Relaxed structures from a DFT study of the gas-phase reaction Hf(MeCp)2(CH3)2 + cyclo[OSiH2OSiH2] → Hf(OSiH2OSiH2CH3)(MeCp)2(CH3); second reactant: a molecular model of a siloxane ring of two Si, surface modeled: silica

They can include metastable forms and fragments. Learned potentials proposed many of the starting structures.

A free molecule (14 C, 24 H, 1 Hf, 2 O and 2 Si atoms, singlet), relaxed in ωB97X-D3(BJ):
43
pbc="F F F"
Hf 0.488 0.103 0.847
C 1.094 2.172 0.163
H 0.217 2.733 -0.205
H 1.821 2.115 -0.666
H 1.559 2.786 0.954
C 1.456 -3.142 -0.115
H 2.101 -4.014 0.081
H 1.445 -2.973 -1.202
H 0.434 -3.403 0.198
C 1.97 -1.93 0.609
C 2.675 -0.842 0.032
H 2.897 -0.729 -1.03
C 3.003 0.081 1.058
H 3.542 1.018 0.928
C 2.485 -0.419 2.273
H 2.572 0.058 3.249
C 1.841 -1.657 1.995
H 1.352 -2.304 2.724
C -2.951 -0.773 0.503
H -3.953 -0.816 0.96
H -2.638 -1.803 0.277
H -3.035 -0.226 -0.446
C -1.985 -0.099 1.433
C -1.666 1.278 1.458
H -2.052 2.026 0.767
C -0.753 1.515 2.525
H -0.325 2.479 2.796
C -0.492 0.28 3.152
H 0.162 0.118 4.007
C -1.225 -0.726 2.457
H -1.249 -1.788 2.7
C -0.227 2.211 -3.474
H 0.137 1.851 -4.449
H 0.51 1.939 -2.702
H -0.287 3.311 -3.512
Si -1.887 1.475 -3.073
H -2.375 1.999 -1.767
H -2.89 1.822 -4.113
O -1.802 -0.167 -3.007
Si -0.735 -1.172 -2.271
H -1.425 -2.47 -2.059
H 0.427 -1.372 -3.181
O -0.237 -0.545 -0.876
